Relaxed structures: P-3m1 AgScSe2(0001) on I-42d CuAlSe2(101)

8 cells of AgScSe2(0001) on 3 of CuAlSe2(101), with [01-10] along [11-1]; the film is strained by +0.7% and −2.0% in the plane and +0.7% along its normal. The learned potential PET-MAD placed the film on the substrate, for up to three pairs of terminations. DFT then relaxed up to 6 Å on each side of the interface, with the rest of the substrate held and the rest of the film rigid, and the same atoms of each slab alone.

The interface (32 Ag, 30 Al, 30 Cu, 32 Sc and 124 Se atoms), relaxed in r2SCAN+rVV10:
248
Lattice="-2.7877 6.1718 0 -13.9382 -6.1718 0 0 0 64" pbc="T T F"
Se -15.317 -0.845 6.609
Se -9.741 -0.845 6.609
Se -4.166 -0.845 6.609
Se -12.588 -3.244 7.569
Se -9.8 2.928 7.569
Se -4.225 2.928 7.569
Al -14.384 0.839 7.855
Al -8.809 0.839 7.855
Al -3.233 0.839 7.855
Al -11.143 -1.52 8.356
Al -5.568 -1.52 8.356
Al -2.78 4.652 8.356
Se -12.444 0.416 9.111
Se -6.868 0.416 9.111
Se -1.293 0.416 9.111
Cu -13.763 -3.869 9.551
Cu -10.975 2.303 9.551
Cu -5.4 2.303 9.551
Se -15.343 -2.104 10.264
Se -9.768 -2.104 10.264
Se -6.98 4.068 10.264
Cu -13.98 -0.21 10.84
Cu -8.405 -0.21 10.84
Cu -2.83 -0.21 10.84
Se -12.535 -4.495 11.536
Se -9.747 1.677 11.536
Se -4.172 1.677 11.536
Al -11.151 -2.642 12.133
Al -8.363 3.53 12.133
Al -2.788 3.53 12.133
Se -12.533 -0.784 12.754
Se -6.958 -0.784 12.754
Se -4.17 5.387 12.754
Al -13.938 -5.098 13.376
Al -11.151 1.073 13.376
Al -5.575 1.073 13.376
Se -9.757 -3.246 13.988
Se -6.969 2.926 13.988
Se -1.394 2.926 13.988
Cu -13.938 -1.383 14.62
Cu -8.363 -1.383 14.62
Cu -5.575 4.789 14.62
Se -15.344 0.475 15.241
Se -9.768 0.475 15.241
Se -4.193 0.475 15.241
Cu -11.151 -3.839 15.863
Cu -8.363 2.333 15.863
Cu -2.788 2.333 15.863
Se -12.544 -1.976 16.495
Se -6.969 -1.976 16.495
Se -4.181 4.195 16.495
Al -11.151 -0.124 17.107
Al -5.575 -0.124 17.107
Al -2.788 6.048 17.107
Se -12.533 1.734 17.728
Se -6.958 1.734 17.728
Se -1.382 1.734 17.728
Al -13.938 -2.58 18.35
Al -8.363 -2.58 18.35
Al -5.575 3.592 18.35
Se -15.332 -0.728 18.962
Se -9.757 -0.728 18.962
Se -4.181 -0.728 18.962
Cu -13.938 1.135 19.594
Cu -8.363 1.135 19.594
Cu -2.788 1.135 19.594
Se -12.556 -3.179 20.215
Se -9.768 2.993 20.215
Se -4.193 2.993 20.215
Cu -11.151 -1.321 20.837
Cu -5.575 -1.321 20.837
Cu -2.788 4.851 20.837
Se -12.544 0.542 21.469
Se -6.969 0.542 21.469
Se -1.394 0.542 21.469
Al -13.938 -3.777 22.081
Al -11.151 2.394 22.081
Al -5.575 2.394 22.081
Se -15.321 -1.92 22.703
Se -9.745 -1.92 22.703
Se -6.958 4.252 22.703
Al -13.938 -0.062 23.324
Al -8.363 -0.062 23.324
Al -2.788 -0.062 23.324
Se -12.544 -4.381 23.936
Se -9.757 1.791 23.936
Se -4.181 1.791 23.936
Cu -11.151 -2.518 24.568
Cu -8.363 3.654 24.568
Cu -2.788 3.654 24.568
Se -12.556 -0.66 25.19
Se -6.98 -0.66 25.19
Se -4.193 5.511 25.19
Cu -13.929 -4.992 25.812
Cu -11.133 1.172 25.819
Cu -5.567 1.193 25.839
Se -15.316 -3.108 26.375
Se -9.706 -3.087 26.362
Se -6.982 3.072 26.428
Al -13.926 -1.291 27.062
Al -8.338 -1.262 27.079
Al -5.575 4.894 27.058
Se -15.265 0.606 27.633
Se -9.677 0.628 27.646
Se -4.146 0.587 27.698
Al -11.084 -3.673 28.209
Al -2.694 2.434 28.269
Al -8.279 2.475 28.361
Se -12.528 -1.876 28.933
Se -4.157 4.279 28.91
Se -7.069 -1.942 29.05
Cu -11.45 0.223 29.089
Cu -5.86 0.097 29.244
Cu -0.224 0.233 29.225
Se -9.916 -4.289 30.133
Se -1.473 1.966 30.174
Se -7.138 1.802 30.254
Cu -5.578 3.532 30.73
Cu -13.541 -2.957 30.831
Cu -8.569 -2.484 30.958
Ag -12.053 -5.261 31.357
Ag -5.284 -1.752 31.376
Ag -1.54 -0.372 31.54
Ag -10.274 0.679 31.486
Se -9.348 -1.453 32.945
Se -12.874 -3.005 33.067
Se -16.01 -0.722 33.054
Se -5.884 0.125 33.099
Se -9.093 2.465 33.108
Se -5.566 3.937 33.094
Se -12.523 0.804 33.229
Se -2.46 1.626 33.271
Sc -11.951 -5.076 34.645
Sc -8.483 -3.519 34.642
Sc -15.09 -2.767 34.633
Sc -11.59 -1.209 34.604
Sc -8.096 0.375 34.558
Sc -5.033 -1.909 34.655
Sc -1.5 -0.373 34.689
Sc -4.615 1.87 34.669
Se -10.292 0.606 36.134
Se -6.857 2.18 36.141
Se -14.124 -4.772 36.211
Se -10.68 -3.224 36.168
Se -7.231 -1.67 36.17
Se -13.801 -0.948 36.17
Se -3.72 -0.174 36.228
Se -3.361 3.731 36.19
Ag -11.95 -5.038 37.936
Ag -8.466 -3.495 37.936
Ag -15.086 -2.723 37.936
Ag -4.981 -1.952 37.936
Ag -11.602 -1.181 37.936
Ag -1.497 -0.409 37.936
Ag -8.117 0.362 37.936
Ag -4.633 1.905 37.936
Se -12.878 -2.988 39.708
Se -9.394 -1.446 39.708
Se -16.014 -0.674 39.708
Se -5.909 0.097 39.708
Se -12.53 0.869 39.708
Se -2.424 1.64 39.708
Se -9.045 2.412 39.708
Se -5.561 3.955 39.708
Sc -11.949 -5.037 41.254
Sc -8.465 -3.495 41.254
Sc -15.085 -2.723 41.254
Sc -4.98 -1.952 41.254
Sc -11.601 -1.18 41.254
Sc -1.496 -0.409 41.254
Sc -8.116 0.363 41.254
Sc -4.632 1.906 41.254
Se -14.157 -4.773 42.801
Se -10.673 -3.23 42.801
Se -7.188 -1.687 42.801
Se -13.809 -0.915 42.801
Se -3.703 -0.144 42.801
Se -10.324 0.627 42.801
Se -6.84 2.17 42.801
Se -3.355 3.713 42.801
Ag -11.95 -5.038 44.572
Ag -8.466 -3.495 44.572
Ag -15.086 -2.723 44.572
Ag -4.981 -1.952 44.572
Ag -11.602 -1.181 44.572
Ag -1.497 -0.409 44.572
Ag -8.117 0.362 44.572
Ag -4.633 1.905 44.572
Se -12.878 -2.988 46.343
Se -9.394 -1.446 46.343
Se -16.014 -0.674 46.343
Se -5.909 0.097 46.343
Se -12.53 0.869 46.343
Se -2.424 1.64 46.343
Se -9.045 2.412 46.343
Se -5.561 3.955 46.343
Sc -11.949 -5.037 47.89
Sc -8.465 -3.495 47.89
Sc -15.085 -2.723 47.89
Sc -4.98 -1.952 47.89
Sc -11.601 -1.18 47.89
Sc -1.496 -0.409 47.89
Sc -8.116 0.363 47.89
Sc -4.632 1.906 47.89
Se -14.157 -4.773 49.437
Se -10.673 -3.23 49.437
Se -7.188 -1.687 49.437
Se -13.809 -0.915 49.437
Se -3.703 -0.144 49.437
Se -10.324 0.627 49.437
Se -6.84 2.17 49.437
Se -3.355 3.713 49.437
Ag -11.95 -5.038 51.208
Ag -8.466 -3.495 51.208
Ag -15.086 -2.723 51.208
Ag -4.981 -1.952 51.208
Ag -11.602 -1.181 51.208
Ag -1.497 -0.409 51.208
Ag -8.117 0.362 51.208
Ag -4.633 1.905 51.208
Se -12.876 -2.986 52.946
Se -9.392 -1.442 52.946
Se -5.907 0.1 52.946
Se -2.422 1.643 52.946
Se -16.016 -0.664 53.015
Se -12.532 0.879 53.015
Se -9.047 2.422 53.015
Se -5.563 3.965 53.015
Sc -15.065 -2.753 54.467
Sc -11.58 -1.21 54.467
Sc -8.095 0.333 54.467
Sc -4.611 1.876 54.467
Sc -11.969 -4.987 54.551
Sc -8.484 -3.445 54.551
Sc -5 -1.902 54.551
Sc -1.515 -0.359 54.551
Se -14.138 -4.806 56.07
Se -10.653 -3.263 56.07
Se -7.169 -1.72 56.07
Se -13.828 -0.867 56.061
Se -3.684 -0.177 56.07
Se -10.343 0.676 56.061
Se -6.858 2.219 56.061
Se -3.374 3.762 56.061
Ag -15.073 -2.769 57.402
Ag -11.588 -1.226 57.402
Ag -8.104 0.317 57.402
Ag -4.619 1.86 57.402

The strained slab of P-3m1 AgScSe2(0001) alone (32 Ag, 32 Sc and 64 Se atoms), relaxed in r2SCAN+rVV10:
128
Lattice="-2.7877 6.1718 0 -13.9382 -6.1718 0 0 0 40.32" pbc="T T F"
Ag -12.097 -4.992 7.315
Ag -4.904 -1.804 7.317
Ag -1.52 -0.342 7.332
Ag -10.297 0.522 7.638
Se -9.333 -1.587 8.645
Se -12.915 -2.953 8.68
Se -16.013 -0.73 8.705
Se -5.916 0.147 8.679
Se -12.608 0.857 8.671
Se -2.439 1.668 8.696
Se -8.989 2.462 8.669
Se -5.523 3.914 8.705
Sc -8.105 0.317 10.149
Sc -8.458 -3.512 10.196
Sc -15.069 -2.76 10.207
Sc -11.574 -1.221 10.152
Sc -4.615 1.868 10.207
Sc -11.98 -5.015 10.303
Sc -4.983 -1.917 10.302
Sc -1.512 -0.38 10.291
Se -13.795 -0.926 11.749
Se -10.318 0.616 11.702
Se -6.84 2.153 11.748
Se -14.161 -4.766 11.818
Se -10.66 -3.224 11.779
Se -7.201 -1.692 11.778
Se -3.705 -0.137 11.818
Se -3.353 3.711 11.753
Ag -11.948 -5.035 13.531
Ag -8.463 -3.492 13.531
Ag -15.084 -2.72 13.531
Ag -4.979 -1.949 13.531
Ag -11.599 -1.177 13.531
Ag -1.494 -0.406 13.531
Ag -8.115 0.366 13.531
Ag -4.63 1.909 13.531
Se -12.876 -2.985 15.303
Se -9.391 -1.442 15.303
Se -16.012 -0.671 15.303
Se -5.906 0.1 15.303
Se -12.527 0.872 15.303
Se -2.422 1.643 15.303
Se -9.042 2.415 15.303
Se -5.558 3.958 15.303
Sc -11.947 -5.034 16.849
Sc -8.462 -3.491 16.849
Sc -15.083 -2.72 16.849
Sc -4.978 -1.948 16.849
Sc -11.598 -1.177 16.849
Sc -1.493 -0.406 16.849
Sc -8.114 0.366 16.849
Sc -4.629 1.909 16.849
Se -14.155 -4.77 18.396
Se -10.67 -3.227 18.396
Se -7.186 -1.684 18.396
Se -13.806 -0.912 18.396
Se -3.701 -0.141 18.396
Se -10.322 0.631 18.396
Se -6.837 2.173 18.396
Se -3.352 3.716 18.396
Ag -11.948 -5.035 20.167
Ag -8.463 -3.492 20.167
Ag -15.084 -2.72 20.167
Ag -4.979 -1.949 20.167
Ag -11.599 -1.177 20.167
Ag -1.494 -0.406 20.167
Ag -8.115 0.366 20.167
Ag -4.63 1.909 20.167
Se -12.876 -2.985 21.939
Se -9.391 -1.442 21.939
Se -16.012 -0.671 21.939
Se -5.906 0.1 21.939
Se -12.527 0.872 21.939
Se -2.422 1.643 21.939
Se -9.042 2.415 21.939
Se -5.558 3.958 21.939
Sc -11.947 -5.034 23.485
Sc -8.462 -3.491 23.485
Sc -15.083 -2.72 23.485
Sc -4.978 -1.948 23.485
Sc -11.598 -1.177 23.485
Sc -1.493 -0.406 23.485
Sc -8.114 0.366 23.485
Sc -4.629 1.909 23.485
Se -14.155 -4.77 25.032
Se -10.67 -3.227 25.032
Se -7.186 -1.684 25.032
Se -13.806 -0.912 25.032
Se -3.701 -0.141 25.032
Se -10.322 0.631 25.032
Se -6.837 2.173 25.032
Se -3.352 3.716 25.032
Ag -11.948 -5.035 26.803
Ag -8.463 -3.492 26.803
Ag -15.084 -2.72 26.803
Ag -4.979 -1.949 26.803
Ag -11.599 -1.177 26.803
Ag -1.494 -0.406 26.803
Ag -8.115 0.366 26.803
Ag -4.63 1.909 26.803
Se -12.874 -2.982 28.541
Se -9.389 -1.439 28.541
Se -5.904 0.104 28.541
Se -2.42 1.647 28.541
Se -16.014 -0.661 28.61
Se -12.529 0.882 28.61
Se -9.045 2.425 28.61
Se -5.56 3.968 28.61
Sc -11.966 -4.984 30.146
Sc -8.482 -3.441 30.146
Sc -15.062 -2.75 30.062
Sc -4.997 -1.898 30.146
Sc -11.577 -1.207 30.062
Sc -1.513 -0.355 30.146
Sc -8.093 0.336 30.062
Sc -4.608 1.879 30.062
Se -14.135 -4.802 31.665
Se -10.651 -3.259 31.665
Se -7.166 -1.716 31.665
Se -13.825 -0.864 31.656
Se -3.682 -0.173 31.665
Se -10.34 0.679 31.656
Se -6.856 2.222 31.656
Se -3.371 3.765 31.656
Ag -15.07 -2.766 32.997
Ag -11.586 -1.223 32.997
Ag -8.101 0.32 32.997
Ag -4.617 1.863 32.997

The interface (32 Ag, 30 Al, 30 Cu, 32 Sc and 124 Se atoms), relaxed in r2SCAN+rVV10:
248
Lattice="-2.7877 6.1718 0 -13.9382 -6.1718 0 0 0 64.8" pbc="T T F"
Se -12.922 1.656 6.779
Se -7.347 1.656 6.779
Se -1.771 1.656 6.779
Cu -14.055 -5.812 7.564
Cu -11.267 0.36 7.564
Cu -5.692 0.36 7.564
Cu -14.28 -3.264 8.117
Cu -8.704 -3.264 8.117
Cu -5.917 2.908 8.117
Se -15.204 -0.958 8.405
Se -9.628 -0.958 8.405
Se -4.053 -0.958 8.405
Al -13.839 1.017 8.857
Al -8.264 1.017 8.857
Al -2.689 1.017 8.857
Se -12.479 -3.329 9.618
Se -9.691 2.843 9.618
Se -4.116 2.843 9.618
Al -11.144 -1.414 10.211
Al -5.569 -1.414 10.211
Al -2.781 4.758 10.211
Se -12.547 0.419 10.829
Se -6.972 0.419 10.829
Se -1.397 0.419 10.829
Cu -13.939 -3.895 11.446
Cu -11.151 2.277 11.446
Cu -5.576 2.277 11.446
Se -15.344 -2.043 12.076
Se -9.768 -2.044 12.076
Se -6.98 4.128 12.076
Cu -13.938 -0.186 12.697
Cu -8.363 -0.186 12.697
Cu -2.788 -0.186 12.697
Se -12.544 -4.495 13.329
Se -9.757 1.677 13.329
Se -4.181 1.677 13.329
Al -11.151 -2.642 13.941
Al -8.363 3.53 13.941
Al -2.788 3.53 13.941
Se -12.533 -0.784 14.563
Se -6.958 -0.784 14.563
Se -4.17 5.387 14.563
Al -13.938 -5.098 15.184
Al -11.151 1.073 15.184
Al -5.575 1.073 15.184
Se -9.757 -3.246 15.796
Se -6.969 2.926 15.796
Se -1.394 2.926 15.796
Cu -13.938 -1.383 16.428
Cu -8.363 -1.383 16.428
Cu -5.575 4.789 16.428
Se -15.344 0.475 17.05
Se -9.768 0.475 17.05
Se -4.193 0.475 17.05
Cu -11.151 -3.839 17.672
Cu -8.363 2.333 17.672
Cu -2.788 2.333 17.672
Se -12.544 -1.976 18.303
Se -6.969 -1.976 18.303
Se -4.181 4.195 18.303
Al -11.151 -0.124 18.915
Al -5.575 -0.124 18.915
Al -2.788 6.048 18.915
Se -12.533 1.734 19.537
Se -6.958 1.734 19.537
Se -1.382 1.734 19.537
Al -13.938 -2.58 20.159
Al -8.363 -2.58 20.159
Al -5.575 3.592 20.159
Se -15.332 -0.728 20.77
Se -9.757 -0.728 20.77
Se -4.181 -0.728 20.77
Cu -13.938 1.135 21.402
Cu -8.363 1.135 21.402
Cu -2.788 1.135 21.402
Se -12.556 -3.179 22.024
Se -9.768 2.993 22.024
Se -4.193 2.993 22.024
Cu -11.151 -1.321 22.646
Cu -5.575 -1.321 22.646
Cu -2.788 4.851 22.646
Se -12.544 0.542 23.278
Se -6.969 0.542 23.278
Se -1.394 0.542 23.278
Al -13.938 -3.777 23.889
Al -11.151 2.394 23.889
Al -5.575 2.394 23.889
Se -15.321 -1.92 24.511
Se -9.745 -1.92 24.511
Se -6.958 4.252 24.511
Al -13.938 -0.062 25.133
Al -8.363 -0.062 25.133
Al -2.788 -0.062 25.133
Se -12.54 -4.378 25.748
Se -9.741 1.786 25.744
Se -4.157 1.806 25.738
Cu -2.798 3.704 26.4
Cu -11.156 -2.52 26.47
Cu -8.319 3.617 26.462
Se -6.96 -0.653 26.956
Se -12.564 -0.622 27.012
Se -1.384 -0.591 27.001
Cu -5.428 1.07 27.648
Cu -13.874 -4.878 27.718
Cu -10.956 1.101 27.719
Se -9.582 -3.145 28.16
Se -6.789 3.001 28.184
Se -1.418 3.084 28.268
Al -8.37 -1.145 28.829
Al -13.971 -1.232 28.901
Al -5.466 4.933 28.945
Al -11.645 -3.487 29.214
Al -8.767 2.576 29.338
Se -15.391 0.576 29.63
Se -4.144 0.551 29.59
Se -9.798 0.526 29.738
Al -2.806 2.498 30.214
Se -6.834 -1.775 30.501
Se -12.417 -1.791 30.579
Se -4.175 4.328 30.767
Ag -12.777 -4.204 32.044
Ag -4.953 -0.18 32.1
Ag -1.625 1.266 32.146
Ag -8.745 -1.906 32.235
Se -10.764 -1.461 33.747
Se -7.245 0.104 33.7
Se -13.838 0.863 33.708
Se -3.739 1.685 33.726
Se -10.357 2.364 33.744
Se -6.881 3.963 33.681
Se -14.283 -2.98 33.813
Se -3.394 5.584 33.819
Sc -11.966 -3.287 35.241
Sc -5.062 -0.223 35.233
Sc -11.62 0.619 35.225
Sc -8.165 2.159 35.184
Sc -4.727 3.758 35.218
Sc -8.505 -1.743 35.272
Sc -15.138 -0.858 35.271
Sc -1.562 1.367 35.379
Se -5.942 1.882 36.75
Se -9.783 -3.539 36.833
Se -6.297 -1.993 36.824
Se -12.916 -1.21 36.778
Se -2.859 -0.447 36.847
Se -9.419 0.339 36.802
Se -2.498 3.457 36.803
Se -13.26 -5.048 36.87
Ag -11.995 -3.265 38.554
Ag -8.511 -1.722 38.554
Ag -15.131 -0.951 38.554
Ag -5.026 -0.179 38.554
Ag -11.647 0.592 38.554
Ag -1.542 1.364 38.554
Ag -8.162 2.135 38.554
Ag -4.678 3.678 38.554
Se -14.204 -3 40.325
Se -10.719 -1.457 40.325
Se -7.234 0.086 40.325
Se -13.855 0.857 40.325
Se -3.75 1.629 40.325
Se -10.371 2.4 40.325
Se -6.886 3.943 40.325
Se -3.401 5.486 40.325
Sc -11.996 -3.265 41.872
Sc -8.512 -1.722 41.872
Sc -15.132 -0.951 41.872
Sc -5.027 -0.18 41.872
Sc -11.648 0.592 41.872
Sc -1.543 1.363 41.872
Sc -8.163 2.135 41.872
Sc -4.679 3.678 41.872
Se -13.273 -5.073 43.419
Se -9.788 -3.53 43.419
Se -6.304 -1.987 43.419
Se -12.924 -1.216 43.419
Se -2.819 -0.444 43.419
Se -9.44 0.327 43.419
Se -5.955 1.87 43.419
Se -2.471 3.413 43.419
Ag -11.995 -3.265 45.19
Ag -8.511 -1.722 45.19
Ag -15.131 -0.951 45.19
Ag -5.026 -0.179 45.19
Ag -11.647 0.592 45.19
Ag -1.542 1.364 45.19
Ag -8.162 2.135 45.19
Ag -4.678 3.678 45.19
Se -14.204 -3 46.961
Se -10.719 -1.457 46.961
Se -7.234 0.086 46.961
Se -13.855 0.857 46.961
Se -3.75 1.629 46.961
Se -10.371 2.4 46.961
Se -6.886 3.943 46.961
Se -3.401 5.486 46.961
Sc -11.996 -3.265 48.508
Sc -8.512 -1.722 48.508
Sc -15.132 -0.951 48.508
Sc -5.027 -0.18 48.508
Sc -11.648 0.592 48.508
Sc -1.543 1.363 48.508
Sc -8.163 2.135 48.508
Sc -4.679 3.678 48.508
Se -13.273 -5.073 50.055
Se -9.788 -3.53 50.055
Se -6.304 -1.987 50.055
Se -12.924 -1.216 50.055
Se -2.819 -0.444 50.055
Se -9.44 0.327 50.055
Se -5.955 1.87 50.055
Se -2.471 3.413 50.055
Ag -11.995 -3.265 51.826
Ag -8.511 -1.722 51.826
Ag -15.131 -0.951 51.826
Ag -5.026 -0.179 51.826
Ag -11.647 0.592 51.826
Ag -1.542 1.364 51.826
Ag -8.162 2.135 51.826
Ag -4.678 3.678 51.826
Se -14.201 -3.01 53.633
Se -10.717 -1.467 53.633
Se -7.232 0.076 53.633
Se -13.857 0.854 53.564
Se -3.748 1.619 53.633
Se -10.373 2.397 53.564
Se -6.888 3.94 53.564
Se -3.403 5.483 53.564
Sc -15.153 -0.921 55.085
Sc -11.669 0.622 55.085
Sc -8.184 2.165 55.085
Sc -4.7 3.708 55.085
Sc -11.977 -3.315 55.169
Sc -8.492 -1.772 55.169
Sc -5.008 -0.23 55.169
Sc -1.523 1.313 55.169
Se -13.292 -5.04 56.688
Se -9.808 -3.497 56.688
Se -6.323 -1.954 56.688
Se -12.906 -1.264 56.679
Se -2.839 -0.412 56.688
Se -9.421 0.279 56.679
Se -5.937 1.822 56.679
Se -2.452 3.365 56.679
Ag -15.145 -0.905 58.02
Ag -11.661 0.638 58.02
Ag -8.176 2.181 58.02
Ag -4.691 3.724 58.02
